Relaxed structures: Fm-3m HfN(100) on P63/mmc Ti2AlC(0001)

5 cells of HfN(100) on 6 of Ti2AlC(0001), with [011] along [11-20]; the film is strained by −0.6% and −4.4% in the plane and +0.9% along its normal. The learned potential PET-MAD placed the film on the substrate, for up to three pairs of terminations. DFT then relaxed up to 6 Å on each side of the interface, with the rest of the substrate held and the rest of the film rigid, and the same atoms of each slab alone.

The interface (12 Al, 12 C, 30 Hf, 30 N and 24 Ti atoms), relaxed in r2SCAN+rVV10:
108
Lattice="3.052 0 0 0 15.8587 0 0 0 40.32" pbc="T T F"
Al 0.006 1.76 7.34
Al 1.532 4.403 7.34
Al 0.006 7.046 7.34
Al 1.532 9.689 7.34
Al 0.006 12.332 7.34
Al 1.532 14.976 7.34
Ti 1.527 0.881 9.573
Ti 0.001 3.524 9.573
Ti 1.527 6.167 9.573
Ti 0.001 8.81 9.573
Ti 1.527 11.453 9.573
Ti 0.001 14.096 9.573
C 0.001 -0.001 10.736
C 1.527 2.642 10.736
C 0.001 5.285 10.736
C 1.527 7.929 10.736
C 0.001 10.572 10.736
C 1.527 13.215 10.736
Ti 0.001 1.762 11.882
Ti 1.527 4.405 11.882
Ti 0.001 7.048 11.882
Ti 1.527 9.691 11.882
Ti 0.001 12.334 11.882
Ti 1.527 14.977 11.882
Al 1.526 0.881 14.131
Al 0 3.524 14.131
Al 1.526 6.167 14.131
Al 0 8.81 14.131
Al 1.526 11.453 14.131
Al 0 14.097 14.131
Ti 0 12.326 16.289
Ti 1.509 15.001 16.338
Ti 1.539 9.656 16.377
Ti 3.05 1.782 16.463
Ti 1.526 4.404 16.534
Ti 3.048 7.031 16.496
C 1.527 13.211 17.409
C 0.007 10.585 17.464
C 3.014 15.838 17.527
C 1.542 7.949 17.615
C 1.547 2.619 17.659
C 3.03 5.285 17.692
Ti 1.519 11.5 18.549
Ti 0.007 14.044 18.546
Ti 1.456 0.783 18.727
Ti 0.061 8.909 18.729
Ti 0.077 3.476 18.869
Ti 1.444 6.21 18.86
Hf 2.313 11.152 21.421
Hf 2.236 14.355 21.419
Hf 2.305 1.681 21.49
Hf 2.268 4.825 21.51
Hf 2.253 7.974 21.484
N 0.778 0.09 21.702
N 0.72 3.254 21.682
N 0.782 6.398 21.696
N 0.717 9.556 21.7
N 0.755 12.757 21.707
N 2.279 1.654 23.829
N 2.276 4.825 23.843
N 2.275 7.995 23.834
N 2.274 11.169 23.814
N 2.28 14.34 23.819
Hf 0.759 0.064 23.916
Hf 0.744 3.237 23.934
Hf 0.757 6.412 23.934
Hf 0.74 9.586 23.914
Hf 0.753 12.755 23.904
N 0.748 0.063 26.238
Hf 2.276 1.65 26.167
N 0.751 3.237 26.239
Hf 2.275 4.824 26.173
N 0.747 6.413 26.238
Hf 2.274 8 26.172
N 0.75 9.586 26.236
Hf 2.276 11.172 26.164
N 0.749 12.754 26.238
Hf 2.274 14.336 26.163
Hf 0.747 0.067 28.476
N 2.273 1.653 28.476
Hf 0.747 3.238 28.476
N 2.273 4.824 28.476
Hf 0.747 6.41 28.476
N 2.273 7.996 28.476
Hf 0.747 9.582 28.476
N 2.273 11.168 28.476
Hf 0.747 12.754 28.476
N 2.273 14.339 28.476
Hf 2.274 1.651 30.746
Hf 2.274 4.823 30.746
Hf 2.274 7.994 30.746
Hf 2.274 11.166 30.746
Hf 2.274 14.338 30.746
N 0.75 0.066 30.756
N 0.75 3.237 30.756
N 0.75 6.409 30.756
N 0.75 9.581 30.756
N 0.75 12.753 30.756
Hf 0.752 0.066 32.923
Hf 0.752 3.238 32.923
Hf 0.752 6.409 32.923
Hf 0.752 9.581 32.923
Hf 0.752 12.753 32.923
N 2.278 1.652 33.15
N 2.278 4.823 33.15
N 2.278 7.995 33.15
N 2.278 11.167 33.15
N 2.278 14.339 33.15

The strained slab of Fm-3m HfN(100) alone (30 Hf and 30 N atoms), relaxed in r2SCAN+rVV10:
60
Lattice="3.052 0 0 0 15.8587 0 0 0 25.6" pbc="T T F"
N 1.243 0.243 7.016
N 1.243 3.414 7.016
N 1.243 6.586 7.016
N 1.243 9.758 7.016
N 1.243 12.93 7.016
Hf 2.769 1.828 7.218
Hf 2.769 5 7.218
Hf 2.769 8.172 7.218
Hf 2.769 11.344 7.218
Hf 2.769 14.515 7.218
N 2.769 1.829 9.33
N 2.769 5 9.33
N 2.769 8.172 9.33
N 2.769 11.344 9.33
N 2.769 14.516 9.33
Hf 1.243 0.243 9.426
Hf 1.243 3.414 9.426
Hf 1.243 6.586 9.426
Hf 1.243 9.758 9.426
Hf 1.243 12.93 9.426
Hf 2.769 1.829 11.581
Hf 2.769 5 11.581
Hf 2.769 8.172 11.581
Hf 2.769 11.344 11.581
Hf 2.769 14.515 11.581
N 1.243 0.243 11.72
N 1.243 3.414 11.72
N 1.243 6.586 11.72
N 1.243 9.758 11.72
N 1.243 12.93 11.72
Hf 1.243 0.243 13.933
N 2.769 1.829 13.933
Hf 1.243 3.415 13.933
N 2.769 5 13.933
Hf 1.243 6.586 13.933
N 2.769 8.172 13.933
Hf 1.243 9.758 13.933
N 2.769 11.344 13.933
Hf 1.243 12.93 13.933
N 2.769 14.516 13.933
N 1.246 0.242 16.213
Hf 2.77 1.827 16.203
N 1.246 3.414 16.213
Hf 2.77 4.999 16.203
N 1.246 6.585 16.213
Hf 2.77 8.17 16.203
N 1.246 9.757 16.213
Hf 2.77 11.342 16.203
N 1.246 12.929 16.213
Hf 2.77 14.514 16.203
Hf 1.248 0.242 18.379
Hf 1.248 3.414 18.379
Hf 1.248 6.586 18.379
Hf 1.248 9.758 18.379
Hf 1.248 12.929 18.379
N 2.774 1.828 18.607
N 2.774 5 18.607
N 2.774 8.171 18.607
N 2.774 11.343 18.607
N 2.774 14.515 18.607

The interface (12 Al, 12 C, 30 Hf, 30 N and 24 Ti atoms), relaxed in r2SCAN+rVV10:
108
Lattice="3.052 0 0 0 15.8587 0 0 0 40.32" pbc="T T F"
Ti 0.001 1.76 7.257
Ti 1.527 4.403 7.257
Ti 0.001 7.046 7.257
Ti 1.527 9.689 7.257
Ti 0.001 12.332 7.257
Ti 1.527 14.975 7.257
C 1.528 2.64 8.407
C 0.002 5.283 8.407
C 1.528 7.926 8.407
C 0.002 10.569 8.407
C 1.528 13.212 8.407
C 0.002 15.855 8.407
Ti 1.529 0.878 9.555
Ti 0.003 3.522 9.555
Ti 1.529 6.165 9.555
Ti 0.003 8.808 9.555
Ti 1.529 11.451 9.555
Ti 0.003 14.094 9.555
Al 0 1.762 11.814
Al 1.526 4.405 11.814
Al 0 7.048 11.814
Al 1.526 9.691 11.814
Al 0 12.334 11.814
Al 1.526 14.978 11.814
Ti 1.526 0.885 14.083
Ti 0 3.527 14.078
Ti 1.526 6.169 14.074
Ti 0 8.812 14.089
Ti 1.526 11.453 14.115
Ti 0 14.083 14.104
C 0 0.007 15.22
C 1.526 2.654 15.222
C 0 5.287 15.214
C 1.526 7.92 15.22
C 0 10.566 15.249
C 1.526 13.206 15.266
Ti 0 1.776 16.369
Ti 1.526 4.419 16.361
Ti 0 7.034 16.36
Ti 1.526 9.662 16.382
Ti 0 12.324 16.43
Ti 1.526 14.993 16.367
Al 1.525 0.888 18.635
Al 3.051 3.55 18.605
Al 3.052 14.244 18.639
Al 1.526 6.247 18.688
Al 0 8.822 18.675
Al 1.525 11.335 18.706
Hf 3.05 0.952 21.18
Hf 3.05 7.321 21.289
Hf 3.05 10.445 21.287
Hf 3.05 4.117 21.488
Hf 3.05 13.649 21.485
N 1.524 5.695 21.617
N 1.524 8.887 21.646
N 1.524 12.071 21.626
N 1.524 2.536 21.66
N 1.524 15.239 21.683
N 3.05 4.12 23.74
N 3.05 7.304 23.727
N 3.05 10.458 23.731
N 3.05 13.644 23.748
N 3.05 0.954 23.79
Hf 1.524 2.523 23.842
Hf 1.524 5.729 23.849
Hf 1.524 8.877 23.813
Hf 1.524 12.036 23.847
Hf 1.524 15.24 23.839
Hf 3.05 0.953 26.115
Hf 3.05 4.126 26.069
Hf 3.05 7.294 26.087
N 1.524 8.883 26.15
Hf 3.05 10.469 26.087
Hf 3.05 13.637 26.074
N 1.524 2.534 26.166
N 1.524 5.711 26.169
N 1.524 12.052 26.165
N 1.524 15.227 26.166
N 3.05 0.952 28.398
Hf 1.524 2.538 28.398
N 3.05 4.124 28.398
Hf 1.524 5.71 28.398
N 3.05 7.296 28.398
Hf 1.524 8.882 28.398
N 3.05 10.468 28.398
Hf 1.524 12.053 28.398
N 3.05 13.639 28.398
Hf 1.524 15.225 28.398
Hf 3.051 0.951 30.668
N 1.527 2.537 30.678
Hf 3.051 4.122 30.668
N 1.527 5.709 30.678
Hf 3.051 7.294 30.668
N 1.527 8.881 30.678
Hf 3.051 10.466 30.668
N 1.527 12.052 30.678
Hf 3.051 13.638 30.668
N 1.527 15.224 30.678
Hf 1.528 2.538 32.844
Hf 1.528 5.709 32.844
Hf 1.528 8.881 32.844
Hf 1.528 12.053 32.844
Hf 1.528 15.225 32.844
N 0.003 0.951 33.072
N 0.003 4.123 33.072
N 0.003 7.295 33.072
N 0.003 10.467 33.072
N 0.003 13.639 33.072
